Relaxed surfaces of SmTaON2 (Pnma)

Miller indices refer to the conventional cell with roughly a = 5.8 Å, b = 7.8 Å, c = 5.5 Å. A slab's termination, or an adsorbate's site, needn't be the most stable one. Unless it was free, the lattice is the bulk crystal's, which may come from another functional.

A (121) slab (32 N, 16 O, 16 Sm and 16 Ta atoms), relaxed in r2SCAN+rVV10:
80
Lattice="8.0045 0 0 -0.1393 11.2014 0 0 0 26.2403" pbc="T T F"
N 5.906 3.23 7.942
O 1.844 5.015 8.031
N 5.986 8.84 8.036
O 1.762 10.679 7.981
N 3.973 6.749 8.449
N 4.074 1.051 8.816
Sm 4.018 4.281 8.767
Ta 5.989 1.628 8.882
Sm 7.841 4.242 8.886
Ta 5.871 7.204 8.916
Ta 1.98 1.057 8.997
N 0.1 1.757 8.981
Ta 2.045 6.67 9.006
Sm 0 9.563 9.037
Sm 4.079 9.858 8.985
N -0.02 6.97 9.067
O 2.22 8.632 9.876
N 5.786 5.217 10.045
N 6.2 10.853 10.045
O 2.535 2.939 10.101
O 5.531 8.028 10.636
N 1.82 0.227 10.67
O 5.768 2.375 10.683
N 2.224 5.849 10.688
N 0.035 3.989 11.265
N -0.026 9.149 11.529
Sm 3.847 1.318 11.648
Sm 7.938 1.471 11.552
Ta 6.012 9.781 11.639
Ta 2.058 3.96 11.738
Ta 6.045 4.186 11.667
Ta 1.967 9.512 11.701
N 3.963 10.089 11.743
Sm 0.196 6.784 11.754
Sm 4.092 6.708 11.941
N 4.042 4.218 12.226
N 1.819 2.364 12.829
O 6.332 5.813 12.823
N 2.229 7.923 12.787
O 6.648 0.025 12.918
O 1.496 5.223 13.323
N 6.325 2.884 13.411
O 1.673 10.637 13.417
N 5.775 8.526 13.453
N 4.101 1.03 14.015
Sm 3.913 9.741 14.299
Ta 6.086 1.289 14.502
N 4.042 6.36 14.497
Ta 6.038 6.938 14.539
Sm 7.808 9.666 14.487
Ta 2.099 1.062 14.573
Sm 4.297 3.93 14.593
Ta 1.992 6.669 14.601
Sm 0.206 3.777 14.689
N 0.026 7.3 14.711
N 0.104 1.259 14.975
O 2.376 2.873 15.557
N 6.324 5.021 15.57
O 2.474 8.422 15.604
N 5.78 10.601 15.552
O 5.608 2.309 16.139
N 2.358 0.031 16.195
N 1.805 5.596 16.196
O 5.784 7.817 16.365
Ta 6.164 4.191 17.243
Sm 0 6.887 17.203
N 0.02 9.479 17.174
Ta 5.959 9.779 17.235
N 0.039 3.491 17.259
Sm 3.926 6.591 17.255
Ta 2.133 9.246 17.325
Sm 0.303 1.006 17.355
Ta 2.154 3.62 17.358
N 4.07 4.197 17.424
Sm 4.126 0.967 17.474
N 4.032 9.7 17.791
O 6.3 0.233 18.209
N 2.018 7.609 18.204
N 2.238 2.018 18.299
O 6.242 5.77 18.259

A (100) slab (16 N, 8 O, 8 Sm and 8 Ta atoms), relaxed in r2SCAN+rVV10:
40
Lattice="5.6106 0 0 0 7.837 0 0 0 26.5021" pbc="T T F"
N 4.472 4.058 7.95
N 4.472 7.697 7.95
Sm 5.407 1.959 8.535
O 2.226 5.878 8.763
Ta 2.992 4.026 9.105
Sm 5.564 5.878 9.082
Ta 2.992 7.73 9.105
O 3.223 1.959 9.229
N 1.08 0.423 10.054
N 1.08 3.496 10.054
N 3.937 4.387 10.682
N 3.937 7.368 10.682
Sm 2.739 1.959 11.599
O 0.562 5.878 11.618
Ta 0.145 0.02 11.709
Ta 0.145 3.899 11.709
O 5.045 1.959 11.921
Sm 2.9 5.878 12.226
N 1.592 0.374 12.986
N 1.592 3.545 12.986
N 4.398 4.292 13.516
N 4.398 7.463 13.516
Sm 0.095 1.959 14.276
O 2.24 5.878 14.581
Ta 2.95 3.938 14.793
Ta 2.95 7.817 14.793
O 3.367 1.959 14.885
Sm 5.544 5.878 14.903
N 1.132 0.469 15.82
N 1.132 3.45 15.82
N 3.886 4.341 16.448
N 3.886 7.415 16.448
O 0.418 5.878 17.273
Ta 0.187 0.107 17.397
Sm 2.758 1.959 17.42
Ta 0.187 3.811 17.397
O 5.031 1.959 17.739
Sm 2.602 5.878 17.967
N 1.667 0.14 18.552
N 1.667 3.779 18.552

A (101) slab (24 N, 12 O, 12 Sm and 12 Ta atoms), relaxed in r2SCAN+rVV10 with the first 20 atoms held:
60
Lattice="7.837 0 0 0 8.0045 0 0 0 26.2101" pbc="T T F"
Sm 5.878 3.962 11.732
Sm 5.878 0.105 11.879
N 4.333 2.123 11.972
N 7.423 2.123 11.972
N 0.414 5.603 11.976
N 3.504 5.603 11.976
Sm 1.959 7.621 12.069
Sm 1.959 3.764 12.216
O 1.959 1.537 13.471
O 5.878 5.331 13.676
N 4.333 7.837 13.714
N 7.423 7.837 13.714
Ta 0 1.827 13.975
Ta 3.919 1.827 13.975
Ta 0 5.829 13.975
Ta 3.919 5.829 13.975
N 0.414 3.821 14.236
N 3.504 3.821 14.236
O 1.959 6.328 14.274
O 5.878 2.117 14.478
N 4.296 6.081 7.923
N 7.459 6.081 7.923
N 0.393 1.797 7.967
N 3.526 1.797 7.967
Sm 5.878 4.176 7.97
Sm 1.959 3.479 8.101
Sm 5.878 7.704 8.088
Sm 1.959 7.9 8.205
O 1.959 5.503 9.464
O 5.878 1.357 9.723
N 4.427 3.923 9.749
N 7.329 3.923 9.749
Ta 0.002 1.828 9.947
Ta 3.917 1.828 9.947
Ta 0.03 5.809 9.882
Ta 3.888 5.809 9.882
N 0.47 7.917 10.148
N 3.448 7.917 10.148
O 1.959 2.489 10.226
O 5.878 6.372 10.279
Sm 5.878 7.938 15.807
N 0.411 1.514 15.964
N 3.508 1.514 15.964
N 4.361 6.051 15.987
N 7.394 6.051 15.987
Sm 5.878 3.892 16.077
Sm 1.959 3.672 16.263
Sm 1.959 7.676 16.31
O 5.878 1.678 17.457
O 1.959 5.669 17.552
Ta 0.042 1.697 17.817
Ta 3.877 1.697 17.817
N 4.087 3.83 17.762
N 7.669 3.83 17.762
Ta 4.033 5.817 17.856
Ta 7.723 5.817 17.856
O 1.959 2.118 18.148
N 0.266 7.816 18.211
N 3.652 7.816 18.211
O 5.878 5.99 18.421

A (120) slab (32 N, 16 O, 16 Sm and 16 Ta atoms), relaxed in r2SCAN+rVV10:
80
Lattice="5.6106 0 0 0 13.8489 0 0 0 27.9123" pbc="T T F"
N 2.072 1.116 7.716
N 3.691 8.144 7.775
Sm 2.782 12.899 8.216
N 1.301 10.857 8.332
N 4.132 4.12 8.472
Sm 2.818 6.18 8.515
O 0.56 6.252 8.515
O 5.002 13.091 8.498
Ta 2.802 2.605 8.596
Ta 2.752 9.507 8.638
N 1.314 3.36 9.452
N 4.097 10.454 9.56
Sm 0.231 1.107 9.706
Ta 5.524 4.895 9.674
Ta 0.151 11.75 9.678
Sm 5.36 8.256 9.853
O 2.081 8.3 9.981
O 3.529 1.666 10.12
N 1.612 13.03 10.222
N 4.253 6.289 10.477
N 1.513 5.688 11.021
N 4.387 12.88 11.164
O 0.627 10.517 11.359
O 5.032 3.831 11.541
Ta 2.939 0.264 11.619
Sm 2.689 3.655 11.624
Ta 2.671 7.149 11.636
N 1.195 1.536 11.848
Sm 2.96 10.893 11.774
N 4.103 8.725 12.045
N 1.259 7.965 12.718
N 3.983 1.348 12.856
Ta 0.01 2.603 13.017
Sm 0.032 5.86 12.964
Ta 0.007 9.56 13.015
O 2.272 12.885 13.058
Sm 5.558 13.159 13.242
O 3.334 6.194 13.258
N 1.443 3.865 13.611
N 4.471 11.073 13.755
N 1.666 10.381 14.157
N 4.249 3.74 14.301
O 0.529 1.411 14.654
Sm 2.753 8.294 14.67
Sm 2.838 1.745 14.949
Ta 2.815 5.002 14.895
O 5.078 8.568 14.854
Ta 2.812 11.894 14.897
N 1.178 6.257 15.056
N 4.064 13.489 15.194
N 1.298 12.729 15.867
N 4.001 6.069 16.064
Sm 0.155 10.56 16.139
Ta 5.476 0.456 16.277
Sm 5.495 3.95 16.288
Ta 0.134 7.341 16.294
O 2.226 3.774 16.372
O 3.433 10.936 16.553
N 1.582 8.573 16.748
N 4.319 1.917 16.891
N 1.448 1.316 17.436
N 4.417 8.424 17.69
O 0.724 5.939 17.792
O 4.886 13.154 17.931
Sm 2.555 13.198 18.06
Ta 2.719 2.71 18.238
Sm 3.037 6.497 18.206
Ta 2.956 9.704 18.235
N 1.292 11 18.352
N 4.119 4.245 18.46
Ta 5.608 5 19.316
Ta 5.558 11.946 19.274
Sm 0.013 1.425 19.397
O 3.365 1.353 19.398
N 1.326 3.485 19.441
O 2.196 8.363 19.414
N 4.106 10.596 19.58
Sm 5.587 8.554 19.696
N 0.886 13.31 20.137
N 4.877 6.489 20.197

A (010) slab (32 N, 16 O, 16 Sm and 16 Ta atoms), relaxed in r2SCAN+rVV10 with the first 32 atoms held:
80
Lattice="8.0045 0 0 0.1393 8.0033 0 0 0 31.1341" pbc="T T F"
N 4.03 1.74 13.193
N 5.812 3.999 13.193
N 8.102 5.741 13.193
N 1.879 8.001 13.193
Ta 2.036 2.001 13.608
Ta 6.038 2.001 13.608
Ta 2.106 6.002 13.608
Ta 6.108 6.002 13.608
N 6.265 0.002 14.022
N 0.042 2.262 14.022
N 2.332 4.004 14.022
N 4.114 6.264 14.022
Sm 4.246 0.095 15.567
Sm 0.099 0.242 15.567
O 2.326 1.497 15.567
O 5.54 2.3 15.567
Sm 0.314 4.097 15.567
Sm 4.171 4.244 15.567
O 6.398 5.499 15.567
O 1.607 6.302 15.567
N 6.265 0.002 17.112
N 0.042 2.262 17.112
N 2.332 4.004 17.112
N 4.114 6.264 17.112
Ta 2.036 2.001 17.526
Ta 6.038 2.001 17.526
Ta 2.106 6.002 17.526
Ta 6.108 6.002 17.526
N 4.03 1.74 17.941
N 5.812 3.999 17.941
N 8.102 5.741 17.941
N 1.879 8.001 17.941
O 2.723 1.892 7.573
O 5.729 1.939 7.758
Sm 4.282 0.108 8.009
Sm 4.418 3.775 7.957
N 5.214 5.908 8.012
N 2.483 4.124 9.204
Ta 2.156 2.07 9.348
N 2.586 7.693 9.488
Ta 6.295 1.872 9.605
N 0.192 1.814 9.681
Ta 6.18 5.934 9.672
Ta 1.989 5.888 9.827
N 5.98 7.934 9.772
N 5.905 3.921 9.984
N 3.991 1.898 10.068
N 0.121 5.909 10.102
Sm 3.913 0.008 11.59
O 2.658 5.723 11.618
O 5.637 6.237 11.644
O 6.472 1.738 11.723
O 1.803 2.545 11.692
Sm 4.011 3.704 11.652
Sm 7.84 3.824 11.703
Sm 8.022 7.898 11.707
Sm 3.95 3.896 19.427
O 2.54 5.739 19.411
O 5.875 6.547 19.442
Sm 3.907 7.826 19.431
O 6.59 1.722 19.516
O 1.565 2.236 19.491
Sm 7.984 4.009 19.544
Sm 8.083 7.706 19.482
N 4.054 1.907 21.032
N 8.063 5.9 21.066
N 1.972 7.922 21.15
Ta 5.922 1.886 21.307
N 1.908 3.933 21.362
Ta 2.108 1.932 21.462
N 4.264 5.815 21.453
Ta 2.362 5.873 21.529
N 6.519 3.691 21.646
Ta 6.228 6.072 21.786
N 6.416 0.122 21.93
N 1.142 1.906 23.122
Sm 0.349 4.11 23.125
Sm 0.485 7.777 23.177
O 1.796 5.941 23.376
O 6.794 5.894 23.561
